Relaxed surfaces of Ir2SiGe (Pmn21)

Miller indices refer to the conventional cell with roughly a = 3.4 Å, b = 5.6 Å, c = 6.3 Å. A slab's termination, or an adsorbate's site, needn't be the most stable one. Unless it was free, the lattice is the bulk crystal's, which may come from another functional.

A (101) slab (6 Ge, 12 Ir and 6 Si atoms), relaxed in r2SCAN with the first 12 atoms held:
24
Lattice="5.562 0 0 0 7.1133 0 0 0 22.2958" pbc="T T F"
Ge 3.156 1.623 6.089
Ge 2.406 5.179 6.089
Ir 1.303 3.122 6.81
Ir 4.259 6.679 6.81
Ir 1.409 0.093 7.024
Ir 4.153 3.65 7.024
Si 5.219 1.591 7.811
Si 0.343 5.148 7.811
Ge 2.431 3.378 8.925
Ge 3.131 6.935 8.925
Ir 1.346 1.333 9.762
Ir 4.216 4.889 9.762
Ir 4.216 1.786 9.987
Ir 1.346 5.343 9.987
Si 0.316 3.326 10.875
Si 5.246 6.882 10.875
Ge 2.467 1.567 11.972
Ge 3.095 5.123 11.972
Ir 4.251 3.065 12.8
Ir 1.311 6.622 12.8
Ir 4.169 0.043 12.969
Ir 1.393 3.6 12.969
Si 0.377 1.549 13.504
Si 5.186 5.106 13.504

A (101) slab with H2O added as an adsorbate (12 Ge, 2 H, 24 Ir, 1 O and 12 Si atoms), relaxed in r2SCAN with the first 24 atoms held:
51
Lattice="5.562 7.1133 0 -5.562 7.1133 0 0 0 22.2958" pbc="T T F"
Ge -3.156 5.179 6.089
Ge 2.406 5.179 6.089
Ge -2.406 8.736 6.089
Ge 3.156 8.736 6.089
Ir 1.303 3.122 6.81
Ir -1.303 6.679 6.81
Ir 4.259 6.679 6.81
Ir 1.303 10.235 6.81
Ir -1.409 3.65 7.024
Ir -4.153 7.206 7.024
Ir 1.409 7.206 7.024
Ir -1.409 10.763 7.024
Si -0.343 1.591 7.811
Si 0.343 5.148 7.811
Si -0.343 8.704 7.811
Si 0.343 12.261 7.811
Ge 2.431 3.378 8.925
Ge -2.431 6.935 8.925
Ge 3.131 6.935 8.925
Ge 2.431 10.491 8.925
Ir -1.346 4.889 9.762
Ir -4.216 8.446 9.762
Ir 1.346 8.446 9.762
Ir -1.346 12.002 9.762
Ir -1.346 1.79 9.994
Ir 1.349 5.345 9.978
Ir -1.351 8.906 9.985
Ir 1.348 12.461 9.99
Si 0.318 3.33 10.867
Si -0.317 6.887 10.856
Si 5.243 6.885 10.871
Si 0.305 10.44 10.855
Ge 3.102 5.131 11.972
Ge -2.459 5.155 11.971
Ge -3.097 8.706 11.974
Ge 2.457 8.702 11.983
Ir -1.322 3.094 12.813
Ir -4.252 6.647 12.791
Ir 1.316 6.63 12.765
Ir -1.307 10.195 12.81
Ir -1.384 7.196 12.949
Ir 1.394 10.748 12.922
Ir 1.388 3.62 12.96
Ir 4.161 7.173 12.977
Si 0.366 1.57 13.49
Si -0.373 5.139 13.501
Si -0.373 12.237 13.507
Si 0.381 8.688 13.557
H 1.459 7.716 15.41
O 0.963 8.56 15.431
H 1.627 9.267 15.527

A (101) slab with H2O added as an adsorbate (12 Ge, 2 H, 24 Ir, 1 O and 12 Si atoms), relaxed in r2SCAN with the first 24 atoms held:
51
Lattice="5.562 7.1133 0 -5.562 7.1133 0 0 0 22.2958" pbc="T T F"
Si 0.375 1.561 6.289
Si -0.375 5.118 6.289
Si 0.375 8.674 6.289
Si -0.375 12.231 6.289
Ir 1.397 3.61 6.818
Ir -1.397 7.167 6.818
Ir 4.166 7.167 6.818
Ir 1.397 10.723 6.818
Ir -1.308 3.079 6.991
Ir -4.254 6.635 6.991
Ir 1.308 6.635 6.991
Ir -1.308 10.192 6.991
Ge -2.466 5.134 7.818
Ge 3.096 5.134 7.818
Ge -3.096 8.691 7.818
Ge 2.466 8.691 7.818
Si 0.353 3.336 8.925
Si -0.353 6.893 8.925
Si 5.209 6.893 8.925
Si 0.353 10.45 8.925
Ir -1.356 1.809 9.77
Ir 1.356 5.366 9.77
Ir -1.356 8.922 9.77
Ir 1.356 12.479 9.77
Ir -1.344 4.919 10.003
Ir -4.219 8.477 9.997
Ir 1.348 8.477 10.001
Ir -1.345 12.035 9.99
Ge 2.463 3.392 10.859
Ge -2.48 6.943 10.854
Ge 3.096 6.946 10.866
Ge 2.465 10.503 10.869
Si -0.345 1.588 11.99
Si 0.357 5.144 11.986
Si -0.334 8.709 11.983
Si 0.359 12.27 11.985
Ir -1.396 10.788 12.745
Ir -1.398 3.653 12.761
Ir -4.161 7.201 12.783
Ir 1.398 7.208 12.779
Ir -1.311 6.666 12.937
Ir 1.315 3.113 12.97
Ir 4.249 6.672 12.966
Ir 1.31 10.232 12.984
Ge -2.404 8.734 13.647
Ge -3.148 5.177 13.706
Ge 2.408 5.173 13.707
Ge 3.159 8.734 13.69
H -0.99 9.715 15.52
H -0.802 8.191 15.584
O -1.475 8.886 15.679

A (101) slab with NH3 added as an adsorbate (12 Ge, 3 H, 24 Ir, 1 N and 12 Si atoms), relaxed in r2SCAN with the first 24 atoms held:
52
Lattice="5.562 7.1133 0 -5.562 7.1133 0 0 0 22.2958" pbc="T T F"
Ge -3.156 5.179 6.089
Ge 2.406 5.179 6.089
Ge -2.406 8.736 6.089
Ge 3.156 8.736 6.089
Ir 1.303 3.122 6.81
Ir -1.303 6.679 6.81
Ir 4.259 6.679 6.81
Ir 1.303 10.235 6.81
Ir -1.409 3.65 7.024
Ir -4.153 7.206 7.024
Ir 1.409 7.206 7.024
Ir -1.409 10.763 7.024
Si -0.343 1.591 7.811
Si 0.343 5.148 7.811
Si -0.343 8.704 7.811
Si 0.343 12.261 7.811
Ge 2.431 3.378 8.925
Ge -2.431 6.935 8.925
Ge 3.131 6.935 8.925
Ge 2.431 10.491 8.925
Ir -1.346 4.889 9.762
Ir -4.216 8.446 9.762
Ir 1.346 8.446 9.762
Ir -1.346 12.002 9.762
Ir -1.348 1.79 9.992
Ir 1.349 5.345 9.976
Ir -1.351 8.904 9.988
Ir 1.348 12.463 9.988
Si 0.315 3.33 10.865
Si -0.309 6.887 10.856
Si 5.241 6.885 10.869
Si 0.305 10.44 10.853
Ge 3.098 5.138 11.972
Ge -2.463 5.162 11.97
Ge -3.103 8.715 11.973
Ge 2.448 8.709 11.989
Ir -1.325 3.1 12.808
Ir 1.307 6.637 12.761
Ir -4.257 6.652 12.791
Ir -1.312 10.201 12.808
Ir -1.393 7.206 12.94
Ir 1.389 10.753 12.912
Ir 1.384 3.627 12.96
Ir 4.156 7.181 12.971
Si 0.361 1.577 13.486
Si -0.382 5.148 13.5
Si -0.38 12.242 13.508
Si 0.376 8.691 13.582
N 0.761 8.653 15.496
H 1.775 8.682 15.597
H 0.415 7.794 15.919
H 0.359 9.462 15.965

A (101) slab with NH3 added as an adsorbate (12 Ge, 3 H, 24 Ir, 1 N and 12 Si atoms), relaxed in r2SCAN with the first 24 atoms held:
52
Lattice="5.562 7.1133 0 -5.562 7.1133 0 0 0 22.2958" pbc="T T F"
Si 0.375 1.561 6.289
Si -0.375 5.118 6.289
Si 0.375 8.674 6.289
Si -0.375 12.231 6.289
Ir 1.397 3.61 6.818
Ir -1.397 7.167 6.818
Ir 4.166 7.167 6.818
Ir 1.397 10.723 6.818
Ir -1.308 3.079 6.991
Ir -4.254 6.635 6.991
Ir 1.308 6.635 6.991
Ir -1.308 10.192 6.991
Ge -2.466 5.134 7.818
Ge 3.096 5.134 7.818
Ge -3.096 8.691 7.818
Ge 2.466 8.691 7.818
Si 0.353 3.336 8.925
Si -0.353 6.893 8.925
Si 5.209 6.893 8.925
Si 0.353 10.45 8.925
Ir -1.356 1.809 9.77
Ir 1.356 5.366 9.77
Ir -1.356 8.922 9.77
Ir 1.356 12.479 9.77
Ir -1.347 4.923 10
Ir -4.218 8.476 10.005
Ir 1.343 8.484 9.991
Ir -1.343 12.039 10
Ge 2.485 3.386 10.853
Ge -2.465 6.946 10.872
Ge 3.088 6.951 10.856
Ge 2.472 10.503 10.866
Si -0.359 1.582 11.987
Si 0.34 5.148 11.99
Si -0.362 8.705 11.988
Si 0.353 12.25 11.99
Ir 1.399 7.226 12.749
Ir -1.397 3.645 12.777
Ir -4.162 7.206 12.765
Ir -1.397 10.754 12.787
Ir 1.312 3.102 12.925
Ir -1.306 6.669 12.983
Ir 4.253 6.656 12.951
Ir 1.316 10.219 12.961
Ge -3.158 5.171 13.692
Ge 2.41 5.173 13.665
Ge -2.41 8.731 13.72
Ge 3.161 8.718 13.717
N 1.936 5.237 15.72
H 0.921 5.199 15.769
H 2.256 6.108 16.132
H 2.327 4.446 16.223
